Relaxed structures: F-43m ZnTe(110) on P4/nmm BaHBr(001)

3 cells of ZnTe(110) on 4 of BaHBr(001), with [001] along [110]; the film is strained by +5.0% and −1.0% in the plane and −1.7% along its normal. The learned potential PET-MAD placed the film on the substrate, for up to three pairs of terminations. DFT then relaxed up to 6 Å on each side of the interface, with the rest of the substrate held and the rest of the film rigid, and the same atoms of each slab alone.

The interface (24 Ba, 24 Br, 24 H, 27 Te and 27 Zn atoms), relaxed in r2SCAN+rVV10:
126
Lattice="4.5178 4.5178 0 -9.0355 9.0355 0 0 0 53.76" pbc="T T F"
Br -2.26 4.52 6.932
Br 2.258 4.52 6.932
Br -6.777 9.038 6.932
Br -2.26 9.038 6.932
Ba 0 2.261 8.105
Ba -4.517 6.779 8.105
Ba 0 6.779 8.105
Ba -4.517 11.296 8.105
H 0 0 9.516
H 2.254 2.257 9.517
H -4.518 4.518 9.516
H 0 4.518 9.516
H -2.264 6.775 9.517
H 2.254 6.775 9.517
H -4.518 9.035 9.516
H -2.264 11.293 9.517
Ba -2.264 4.521 10.934
Ba 2.254 4.521 10.934
Ba -6.781 9.038 10.934
Ba -2.264 9.038 10.934
Br 0 2.259 12.02
Br -4.518 6.777 12.02
Br 0 6.777 12.02
Br -4.518 11.294 12.02
Br -2.259 4.518 14.31
Br 2.259 4.518 14.31
Br -6.777 9.036 14.31
Br -2.259 9.036 14.31
Ba 0 2.259 15.407
Ba -4.518 6.777 15.407
Ba 0 6.777 15.407
Ba -4.518 11.294 15.407
H 0 0 16.834
H -2.259 2.259 16.834
H 2.259 2.259 16.834
H -4.518 4.518 16.834
H 0 4.518 16.834
H -6.777 6.777 16.834
H -2.259 6.777 16.834
H -4.518 9.036 16.834
Ba -2.259 4.518 18.262
Ba 2.259 4.518 18.262
Ba -6.777 9.036 18.262
Ba -2.259 9.036 18.262
Br 0 2.259 19.358
Br -4.518 6.777 19.358
Br 0 6.777 19.358
Br -4.518 11.294 19.358
Br -2.259 4.518 21.649
Br 2.259 4.518 21.649
Br -6.777 9.036 21.649
Br -2.259 9.036 21.649
Ba 0.004 6.78 22.721
Ba -4.517 11.296 22.712
Ba 0.002 2.251 22.762
Ba -4.527 6.779 22.763
H 0.015 4.531 24.121
H -2.244 6.789 24.118
H 2.247 6.765 24.105
H -0.01 9.021 24.103
H -4.537 9.071 24.163
H -6.743 11.278 24.166
H -2.299 11.311 24.153
H -4.503 13.517 24.156
Ba -2.247 4.529 25.526
Ba 2.253 4.511 25.535
Ba -2.267 9.029 25.53
Ba -6.772 9.042 25.611
Br -0.082 2.257 26.526
Br -4.523 6.694 26.51
Br 0.058 6.84 26.625
Br -4.465 11.339 26.848
Te 1.779 2.423 29.731
Te -1.342 5.358 29.711
Te -4.269 8.485 29.732
Zn -4.824 10.915 30.349
Zn 1.082 4.808 30.395
Zn -1.884 7.785 30.395
Zn 0.699 1.392 31.891
Zn -2.346 4.352 31.91
Zn -5.306 7.402 31.888
Te 2.567 6.247 31.957
Te -0.448 9.27 31.958
Te -3.41 12.325 31.977
Te 1.806 2.483 34.061
Zn 1.424 5.11 34.082
Te -1.213 5.486 34.051
Zn -1.588 8.124 34.081
Te -4.216 8.506 34.061
Zn -4.59 11.144 34.066
Zn 0.673 1.351 36.176
Zn -2.339 4.363 36.176
Te 2.562 6.25 36.176
Zn -5.351 7.375 36.176
Te -0.45 9.262 36.176
Te -3.461 12.274 36.176
Te 1.809 2.486 38.29
Zn 1.426 5.116 38.29
Te -1.203 5.498 38.29
Zn -1.586 8.128 38.29
Te -4.215 8.509 38.29
Zn -4.598 11.14 38.29
Zn 0.673 1.351 40.404
Zn -2.339 4.363 40.404
Te 2.562 6.25 40.404
Zn -5.351 7.375 40.404
Te -0.45 9.262 40.404
Te -3.461 12.274 40.404
Te 1.797 2.475 42.524
Zn 1.419 5.109 42.491
Te -1.215 5.487 42.524
Zn -1.593 8.121 42.491
Te -4.227 8.499 42.524
Zn -4.605 11.133 42.491
Te 2.562 6.258 44.607
Te -0.45 9.27 44.607
Te -3.462 12.282 44.607
Zn 0.677 1.361 44.691
Zn -2.335 4.373 44.691
Zn -5.347 7.385 44.691
Zn 1.095 4.791 46.157
Zn -1.917 7.803 46.157
Zn -4.928 10.815 46.157
Te 1.712 2.394 46.879
Te -1.3 5.406 46.879
Te -4.312 8.417 46.879

The strained slab of F-43m ZnTe(110) alone (27 Te and 27 Zn atoms), relaxed in r2SCAN+rVV10:
54
Lattice="4.5178 4.5178 0 -9.0355 9.0355 0 0 0 30.24" pbc="T T F"
Te 1.712 2.394 6.533
Te -1.298 5.406 6.532
Te -4.31 8.419 6.533
Zn 1.098 4.789 7.255
Zn -1.916 7.802 7.255
Zn -4.929 10.814 7.255
Zn 0.679 1.361 8.721
Zn -2.332 4.373 8.721
Zn -5.343 7.385 8.722
Te 2.566 6.26 8.805
Te -0.445 9.271 8.805
Te -3.455 12.283 8.804
Te 1.801 2.476 10.883
Zn 1.423 5.11 10.92
Te -1.21 5.489 10.884
Zn -1.59 8.123 10.921
Te -4.223 8.503 10.884
Zn -4.601 11.136 10.919
Zn 0.68 1.355 13.005
Zn -2.332 4.367 13.005
Te 2.568 6.254 13.005
Zn -5.344 7.379 13.005
Te -0.443 9.266 13.005
Te -3.455 12.278 13.005
Te 1.815 2.489 15.119
Zn 1.432 5.12 15.119
Te -1.196 5.501 15.119
Zn -1.579 8.132 15.119
Te -4.208 8.513 15.119
Zn -4.591 11.144 15.119
Zn 0.68 1.355 17.233
Zn -2.332 4.367 17.233
Te 2.568 6.254 17.233
Zn -5.344 7.379 17.233
Te -0.443 9.266 17.233
Te -3.455 12.278 17.233
Zn 1.425 5.113 19.32
Zn -1.587 8.125 19.32
Zn -4.599 11.137 19.32
Te 1.803 2.479 19.353
Te -1.209 5.491 19.353
Te -4.22 8.503 19.353
Te 2.569 6.262 21.436
Te -0.443 9.274 21.436
Te -3.455 12.286 21.436
Zn 0.683 1.365 21.52
Zn -2.329 4.376 21.52
Zn -5.341 7.388 21.52
Zn 1.102 4.795 22.986
Zn -1.91 7.807 22.986
Zn -4.922 10.818 22.986
Te 1.718 2.397 23.708
Te -1.294 5.409 23.708
Te -4.306 8.421 23.708
